Relaxed structures from a DFT study of cyclo[CCHCH2CHCHCHCHCH] adsorbed on Al-terminated θ-CuAl2(001)

They can include metastable forms and reference structures, such as a clean host or a free molecule. Learned potentials proposed many of the starting structures, and made any amorphous part.

A slab (Al64C8Cu24H8), relaxed in rev-vdW-DF2 with the first 48 atoms held:
104
Lattice="12.0884 0 0 0 12.0884 0 0 0 25" pbc="T T F"
Al 3.979 0.957 6
Al 10.023 0.957 6
Al 0.957 2.065 6
Al 7.001 2.065 6
Al 5.088 3.979 6
Al 11.132 3.979 6
Al 2.065 5.088 6
Al 8.11 5.088 6
Al 3.979 7.001 6
Al 10.023 7.001 6
Al 0.957 8.11 6
Al 7.001 8.11 6
Al 5.088 10.023 6
Al 11.132 10.023 6
Al 2.065 11.132 6
Al 8.11 11.132 6
Cu 0 0 7.218
Cu 6.044 0 7.218
Cu 3.022 3.022 7.218
Cu 9.066 3.022 7.218
Cu 0 6.044 7.218
Cu 6.044 6.044 7.218
Cu 3.022 9.066 7.218
Cu 9.066 9.066 7.218
Al 2.065 0.957 8.435
Al 8.11 0.957 8.435
Al 5.088 2.065 8.435
Al 11.132 2.065 8.435
Al 0.957 3.979 8.435
Al 7.001 3.979 8.435
Al 3.979 5.088 8.435
Al 10.023 5.088 8.435
Al 2.065 7.001 8.435
Al 8.11 7.001 8.435
Al 5.088 8.11 8.435
Al 11.132 8.11 8.435
Al 0.957 10.023 8.435
Al 7.001 10.023 8.435
Al 3.979 11.132 8.435
Al 10.023 11.132 8.435
Cu 0 0 9.653
Cu 6.044 0 9.653
Cu 3.022 3.022 9.653
Cu 9.066 3.022 9.653
Cu 0 6.044 9.653
Cu 6.044 6.044 9.653
Cu 3.022 9.066 9.653
Cu 9.066 9.066 9.653
Al 3.972 0.943 10.816
Al 10.027 0.93 10.789
Al 0.952 2.091 10.799
Al 11.141 3.969 10.814
Al 2.051 5.103 10.81
Al 8.12 5.093 10.806
Al 3.936 6.998 10.79
Al 10.034 7.006 10.806
Al 6.976 8.133 10.797
Al 5.08 10.017 10.823
Al 2.063 11.122 10.81
Al 8.133 11.119 10.8
Al 7.007 2.05 10.871
Al 5.087 3.971 10.852
Al 0.935 8.11 10.931
Al 11.143 10.014 10.884
Cu 0.033 0.03 12.056
Cu 3.029 3.043 12.134
Cu 9.06 2.959 12.142
Cu 6.005 6.034 12.117
Cu 2.965 9.065 12.129
Cu 9.091 9.063 12.121
Cu -0.001 6.051 12.153
Cu 6.095 12.076 12.155
Al 3.759 5.305 13.037
Al 8.408 0.651 13.07
Al 2.102 0.944 13.101
Al 11.16 2.045 13.132
Al 5.117 2.08 13.124
Al 0.926 3.94 13.123
Al 6.962 3.942 13.114
Al 9.95 5.047 13.086
Al 8.063 6.964 13.074
Al 5.065 8.121 13.101
Al 6.97 9.952 13.11
Al 3.966 11.154 13.124
Al 1.085 10.2 13.317
Al 10.751 7.708 13.41
Al 10.357 10.891 13.447
Al 1.878 7.176 13.501
C 11.712 10.024 14.722
C 11.252 8.602 15.128
C 1.595 7.701 15.501
H 3.596 8.476 15.676
H 10.299 8.684 15.696
C 2.546 8.786 15.786
H 2.044 6.772 15.903
C 0.005 10.87 15.888
C 0.154 7.823 16.011
H 11.841 6.805 16.163
C 2.399 10.086 16.181
H 11.331 11.54 16.314
H 3.343 10.604 16.396
C 1.215 10.875 16.501
H 0.185 8.289 17.015
H 1.358 11.594 17.317

A slab (Al64C8Cu24H8), relaxed in rev-vdW-DF2 with the first 48 atoms held:
104
Lattice="12.0884 0 0 0 12.0884 0 0 0 25" pbc="T T F"
Al 3.979 0.957 6
Al 10.023 0.957 6
Al 0.957 2.065 6
Al 7.001 2.065 6
Al 5.088 3.979 6
Al 11.132 3.979 6
Al 2.065 5.088 6
Al 8.11 5.088 6
Al 3.979 7.001 6
Al 10.023 7.001 6
Al 0.957 8.11 6
Al 7.001 8.11 6
Al 5.088 10.023 6
Al 11.132 10.023 6
Al 2.065 11.132 6
Al 8.11 11.132 6
Cu 0 0 7.218
Cu 6.044 0 7.218
Cu 3.022 3.022 7.218
Cu 9.066 3.022 7.218
Cu 0 6.044 7.218
Cu 6.044 6.044 7.218
Cu 3.022 9.066 7.218
Cu 9.066 9.066 7.218
Al 2.065 0.957 8.435
Al 8.11 0.957 8.435
Al 5.088 2.065 8.435
Al 11.132 2.065 8.435
Al 0.957 3.979 8.435
Al 7.001 3.979 8.435
Al 3.979 5.088 8.435
Al 10.023 5.088 8.435
Al 2.065 7.001 8.435
Al 8.11 7.001 8.435
Al 5.088 8.11 8.435
Al 11.132 8.11 8.435
Al 0.957 10.023 8.435
Al 7.001 10.023 8.435
Al 3.979 11.132 8.435
Al 10.023 11.132 8.435
Cu 0 0 9.653
Cu 6.044 0 9.653
Cu 3.022 3.022 9.653
Cu 9.066 3.022 9.653
Cu 0 6.044 9.653
Cu 6.044 6.044 9.653
Cu 3.022 9.066 9.653
Cu 9.066 9.066 9.653
Al 3.973 0.926 10.8
Al 10.029 0.963 10.828
Al 6.993 2.072 10.818
Al 5.108 3.964 10.811
Al 2.075 5.101 10.795
Al 8.106 5.104 10.802
Al 3.992 7.011 10.81
Al 9.998 6.999 10.799
Al 0.945 8.128 10.816
Al 11.14 10.012 10.818
Al 2.08 11.123 10.806
Al 8.133 11.153 10.774
Al 0.959 2.062 10.857
Al 11.126 3.987 10.863
Al 7.006 8.082 10.902
Al 5.076 10.012 10.876
Cu 0.021 0 12.138
Cu 3.02 2.974 12.127
Cu 9.073 3.046 12.14
Cu 12.043 6.048 12.132
Cu 6.055 6.051 12.136
Cu 9.056 9.039 12.114
Cu 3.043 9.064 12.132
Cu 6.017 12.08 12.109
Al 6.986 10.015 12.99
Al 2.269 0.737 13.067
Al 8.13 0.923 13.099
Al 5.124 2.079 13.113
Al 11.186 2.116 13.115
Al 0.951 3.976 13.12
Al 6.98 3.963 13.122
Al 3.921 5.083 13.052
Al 9.786 5.317 13.067
Al 2.061 6.958 13.071
Al 11.157 8.164 13.11
Al 0.97 10.008 13.14
Al 9.991 11.149 13.1
Al 4.893 7.88 13.327
Al 4.129 10.952 13.517
Al 7.921 7.17 13.589
C 6.029 9.08 14.459
C 7.1 8.23 15.167
C 5.117 10.069 15.186
H 7.933 8.864 15.54
H 5.634 10.959 15.601
H 5.533 5.538 15.911
H 3.31 6.282 15.912
C 4.08 7.052 16.044
C 5.365 6.607 16.087
C 4.06 9.622 16.095
C 6.552 7.453 16.393
C 3.558 8.377 16.352
H 3.512 10.447 16.57
H 7.355 6.833 16.824
H 2.612 8.352 16.906
H 6.26 8.199 17.159

A slab (Al64C8Cu24H8), relaxed in rev-vdW-DF2 with the first 48 atoms held:
104
Lattice="12.0884 0 0 0 12.0884 0 0 0 25" pbc="T T F"
Al 3.979 0.957 6
Al 10.023 0.957 6
Al 0.957 2.065 6
Al 7.001 2.065 6
Al 5.088 3.979 6
Al 11.132 3.979 6
Al 2.065 5.088 6
Al 8.11 5.088 6
Al 3.979 7.001 6
Al 10.023 7.001 6
Al 0.957 8.11 6
Al 7.001 8.11 6
Al 5.088 10.023 6
Al 11.132 10.023 6
Al 2.065 11.132 6
Al 8.11 11.132 6
Cu 0 0 7.218
Cu 6.044 0 7.218
Cu 3.022 3.022 7.218
Cu 9.066 3.022 7.218
Cu 0 6.044 7.218
Cu 6.044 6.044 7.218
Cu 3.022 9.066 7.218
Cu 9.066 9.066 7.218
Al 2.065 0.957 8.435
Al 8.11 0.957 8.435
Al 5.088 2.065 8.435
Al 11.132 2.065 8.435
Al 0.957 3.979 8.435
Al 7.001 3.979 8.435
Al 3.979 5.088 8.435
Al 10.023 5.088 8.435
Al 2.065 7.001 8.435
Al 8.11 7.001 8.435
Al 5.088 8.11 8.435
Al 11.132 8.11 8.435
Al 0.957 10.023 8.435
Al 7.001 10.023 8.435
Al 3.979 11.132 8.435
Al 10.023 11.132 8.435
Cu 0 0 9.653
Cu 6.044 0 9.653
Cu 3.022 3.022 9.653
Cu 9.066 3.022 9.653
Cu 0 6.044 9.653
Cu 6.044 6.044 9.653
Cu 3.022 9.066 9.653
Cu 9.066 9.066 9.653
Al 10.013 0.949 10.818
Al 0.964 2.059 10.829
Al 6.999 2.091 10.797
Al 5.104 3.985 10.803
Al 11.154 3.954 10.773
Al 2.075 5.096 10.817
Al 3.967 6.981 10.813
Al 0.926 8.116 10.8
Al 7.014 8.096 10.813
Al 5.103 10.012 10.794
Al 11.124 10.008 10.807
Al 8.13 11.144 10.814
Al 3.988 0.963 10.864
Al 8.082 5.083 10.902
Al 10.014 7.011 10.876
Al 2.063 11.13 10.856
Cu 6.048 0.048 12.131
Cu 3.048 3.016 12.141
Cu 9.036 3.032 12.115
Cu 6.055 6.039 12.14
Cu 12.083 6.067 12.105
Cu 9.069 9.045 12.134
Cu 2.976 9.068 12.125
Cu 0.001 12.068 12.139
Al 10.018 5.099 12.988
Al 2.119 0.901 13.115
Al 8.164 0.931 13.109
Al 11.147 2.097 13.1
Al 5.322 2.308 13.067
Al 0.924 3.956 13.097
Al 3.966 5.11 13.124
Al 2.079 6.964 13.113
Al 5.084 8.173 13.052
Al 0.741 9.822 13.068
Al 6.96 10.032 13.068
Al 3.978 11.135 13.12
Al 10.009 11.12 13.141
Al 7.888 7.201 13.337
Al 10.966 7.954 13.51
Al 7.171 4.176 13.595
C 9.093 6.06 14.459
C 8.23 5.003 15.172
C 10.1 6.956 15.182
H 8.855 4.169 15.558
H 10.991 6.426 15.579
H 5.569 6.645 15.887
H 6.368 8.847 15.911
C 7.118 8.057 16.044
C 6.641 6.783 16.073
C 9.684 8.013 16.103
C 7.452 5.572 16.387
C 8.453 8.544 16.366
H 10.525 8.536 16.578
H 6.805 4.787 16.812
H 8.45 9.486 16.926
H 8.196 5.845 17.16

A slab (Al64C8Cu24H8), relaxed in rev-vdW-DF2 with the first 48 atoms held:
104
Lattice="12.0884 0 0 0 12.0884 0 0 0 25" pbc="T T F"
Al 3.979 0.957 6
Al 10.023 0.957 6
Al 0.957 2.065 6
Al 7.001 2.065 6
Al 5.088 3.979 6
Al 11.132 3.979 6
Al 2.065 5.088 6
Al 8.11 5.088 6
Al 3.979 7.001 6
Al 10.023 7.001 6
Al 0.957 8.11 6
Al 7.001 8.11 6
Al 5.088 10.023 6
Al 11.132 10.023 6
Al 2.065 11.132 6
Al 8.11 11.132 6
Cu 0 0 7.218
Cu 6.044 0 7.218
Cu 3.022 3.022 7.218
Cu 9.066 3.022 7.218
Cu 0 6.044 7.218
Cu 6.044 6.044 7.218
Cu 3.022 9.066 7.218
Cu 9.066 9.066 7.218
Al 2.065 0.957 8.435
Al 8.11 0.957 8.435
Al 5.088 2.065 8.435
Al 11.132 2.065 8.435
Al 0.957 3.979 8.435
Al 7.001 3.979 8.435
Al 3.979 5.088 8.435
Al 10.023 5.088 8.435
Al 2.065 7.001 8.435
Al 8.11 7.001 8.435
Al 5.088 8.11 8.435
Al 11.132 8.11 8.435
Al 0.957 10.023 8.435
Al 7.001 10.023 8.435
Al 3.979 11.132 8.435
Al 10.023 11.132 8.435
Cu 0 0 9.653
Cu 6.044 0 9.653
Cu 3.022 3.022 9.653
Cu 9.066 3.022 9.653
Cu 0 6.044 9.653
Cu 6.044 6.044 9.653
Cu 3.022 9.066 9.653
Cu 9.066 9.066 9.653
Al 6.965 2.113 10.743
Al 5.169 9.95 10.735
Al 10.002 0.943 10.826
Al 5.067 4.002 10.822
Al 11.165 3.963 10.81
Al 2.084 5.094 10.827
Al 3.978 6.992 10.817
Al 0.911 8.142 10.771
Al 11.109 10.045 10.848
Al 8.094 11.117 10.839
Al 3.993 0.993 10.896
Al 0.989 2.049 10.853
Al 8.098 5.106 10.87
Al 10.027 7.044 10.881
Al 7.019 8.09 10.885
Al 2.048 11.144 10.864
Cu 6.059 0.037 12.015
Cu 2.972 9.053 12.023
Cu 9.063 3.059 12.107
Cu 0.015 6.075 12.121
Cu 3.105 2.993 12.208
Cu 6.033 6.063 12.197
Cu 8.991 9.127 12.242
Cu 0.029 12.07 12.183
Al 4.054 11.042 12.874
Al 8.036 1.115 13.134
Al 11.177 2.126 13.103
Al 6.755 3.747 13.055
Al 0.97 3.977 13.123
Al 10.052 5.101 13.125
Al 3.868 5.199 13.114
Al 8.2 6.93 13.14
Al 11.311 8.312 13.086
Al 9.947 11.278 13.113
Al 2.099 0.955 13.201
Al 2.025 7.104 13.17
Al 4.995 8.181 13.16
Al 1.166 10.102 13.509
Al 7.21 10.579 13.512
Al 5.067 1.715 13.625
C 3.19 11.862 14.445
C 4.37 0.481 15.139
C 5.26 9.06 15.069
C 6.081 10.383 15.205
C 2.289 10.862 15.155
H 5.906 8.254 15.458
C 3.921 8.863 15.671
C 2.764 9.607 15.744
H 1.522 11.321 15.808
C 5.394 11.631 15.849
H 4.002 1.163 15.936
H 6.858 10.134 15.954
H 6.217 0.181 16.219
H 3.832 7.886 16.163
H 1.985 9.12 16.348
H 4.886 11.249 16.758

A slab (Al64C8Cu24H8), relaxed in rev-vdW-DF2 with the first 48 atoms held:
104
Lattice="12.0884 0 0 0 12.0884 0 0 0 25" pbc="T T F"
Al 3.979 0.957 6
Al 10.023 0.957 6
Al 0.957 2.065 6
Al 7.001 2.065 6
Al 5.088 3.979 6
Al 11.132 3.979 6
Al 2.065 5.088 6
Al 8.11 5.088 6
Al 3.979 7.001 6
Al 10.023 7.001 6
Al 0.957 8.11 6
Al 7.001 8.11 6
Al 5.088 10.023 6
Al 11.132 10.023 6
Al 2.065 11.132 6
Al 8.11 11.132 6
Cu 0 0 7.218
Cu 6.044 0 7.218
Cu 3.022 3.022 7.218
Cu 9.066 3.022 7.218
Cu 0 6.044 7.218
Cu 6.044 6.044 7.218
Cu 3.022 9.066 7.218
Cu 9.066 9.066 7.218
Al 2.065 0.957 8.435
Al 8.11 0.957 8.435
Al 5.088 2.065 8.435
Al 11.132 2.065 8.435
Al 0.957 3.979 8.435
Al 7.001 3.979 8.435
Al 3.979 5.088 8.435
Al 10.023 5.088 8.435
Al 2.065 7.001 8.435
Al 8.11 7.001 8.435
Al 5.088 8.11 8.435
Al 11.132 8.11 8.435
Al 0.957 10.023 8.435
Al 7.001 10.023 8.435
Al 3.979 11.132 8.435
Al 10.023 11.132 8.435
Cu 0 0 9.653
Cu 6.044 0 9.653
Cu 3.022 3.022 9.653
Cu 9.066 3.022 9.653
Cu 0 6.044 9.653
Cu 6.044 6.044 9.653
Cu 3.022 9.066 9.653
Cu 9.066 9.066 9.653
Al 10.037 0.963 10.831
Al 0.979 2.062 10.832
Al 6.986 2.097 10.754
Al 5.074 3.977 10.812
Al 11.148 3.967 10.825
Al 2.078 5.099 10.819
Al 3.983 6.997 10.818
Al 0.933 8.135 10.784
Al 6.971 8.096 10.845
Al 5.095 10 10.772
Al 11.137 10.031 10.826
Al 8.145 11.168 10.789
Al 3.999 0.959 10.905
Al 8.081 5.081 10.888
Al 10.005 7.016 10.864
Al 2.078 11.125 10.871
Cu 6.073 0.061 12.026
Cu 9.056 3.032 12.134
Cu 12.081 6.059 12.124
Cu 3.033 9.053 12.072
Cu 0.041 12.068 12.136
Cu 3.097 2.969 12.198
Cu 6.009 6.015 12.188
Cu 9.019 9.09 12.181
Al 6.862 10.046 13
Al 2.136 0.886 13.111
Al 8.104 0.96 13.116
Al 11.183 2.095 13.113
Al 6.737 3.682 13.073
Al 0.957 3.959 13.123
Al 9.988 5.132 13.116
Al 3.824 5.151 13.091
Al 8.116 6.96 13.143
Al 11.285 8.293 13.068
Al 10.001 11.2 13.128
Al 1.949 7.113 13.184
Al 4.293 10.859 13.207
Al 4.701 7.783 13.463
Al 1.121 10.1 13.455
Al 5.015 1.679 13.656
C 3.087 11.848 14.451
C 5.553 10.209 14.863
H 6.643 10.021 15.054
C 2.112 10.905 15.138
C 4.273 0.438 15.172
C 4.902 8.862 15.259
H 1.309 11.424 15.696
C 3.551 8.816 15.841
C 2.459 9.654 15.821
C 5.277 11.485 15.751
H 5.58 8.265 15.895
H 3.938 1.091 16.004
H 6.244 11.974 15.963
H 3.39 7.904 16.428
H 1.62 9.273 16.418
H 4.892 11.115 16.719
